Relaxed crystal structures

Zr5Sn3B (P63/mcm), relaxed in r2SCAN:
{"group": "P6_3/mcm", "cell": {"a": 8.553, "c": 5.828}, "sites": [["Zr", "4d", "1/3", "2/3", 0], ["Zr", "6g", 0.2295, 0, 0.25], ["B", "2b", 0, 0, 0], ["Sn", "6g", 0.6013, 0, 0.25]]}

Sc3Nb2Sn3B (P63/mcm), relaxed in r2SCAN:
{"group": "P6_3/mcm", "cell": {"a": 8.442, "c": 5.642}, "sites": [["Nb", "4d", "1/3", "2/3", 0], ["Sc", "6g", 0.2329, 0, 0.25], ["B", "2b", 0, 0, 0], ["Sn", "6g", 0.5975, 0, 0.25]]}

Zr3Nb2AlSn3 (P63/mcm), relaxed in r2SCAN:
{"group": "P6_3/mcm", "cell": {"a": 8.558, "c": 5.745}, "sites": [["Nb", "4d", "1/3", "2/3", 0], ["Zr", "6g", 0.2723, 0, 0.25], ["Al", "2b", 0, 0, 0], ["Sn", "6g", 0.6119, 0, 0.25]]}

Y3Zr2Sn3Si (P63/mcm), relaxed in r2SCAN:
{"group": "P6_3/mcm", "cell": {"a": 9.087, "c": 6.101}, "sites": [["Zr", "4d", "1/3", "2/3", 0], ["Y", "6g", 0.2579, 0, 0.25], ["Si", "2b", 0, 0, 0], ["Sn", "6g", 0.603, 0, 0.25]]}

Zr3V2Sn3B (P63/mcm), relaxed in r2SCAN:
{"group": "P6_3/mcm", "cell": {"a": 8.339, "c": 5.541}, "sites": [["V", "4d", "1/3", "2/3", 0], ["Zr", "6g", 0.2347, 0, 0.25], ["B", "2b", 0, 0, 0], ["Sn", "6g", 0.5946, 0, 0.25]]}

Zr5BeSn3 (P63/mcm), relaxed in r2SCAN:
{"group": "P6_3/mcm", "cell": {"a": 8.613, "c": 5.829}, "sites": [["Zr", "4d", "1/3", "2/3", 0], ["Zr", "6g", 0.2506, 0, 0.25], ["Be", "2b", 0, 0, 0], ["Sn", "6g", 0.6106, 0, 0.25]]}

Zr3Nb2Sn3B (P63/mcm), relaxed in r2SCAN:
{"group": "P6_3/mcm", "cell": {"a": 8.406, "c": 5.631}, "sites": [["Nb", "4d", "1/3", "2/3", 0], ["Zr", "6g", 0.2364, 0, 0.25], ["B", "2b", 0, 0, 0], ["Sn", "6g", 0.5971, 0, 0.25]]}
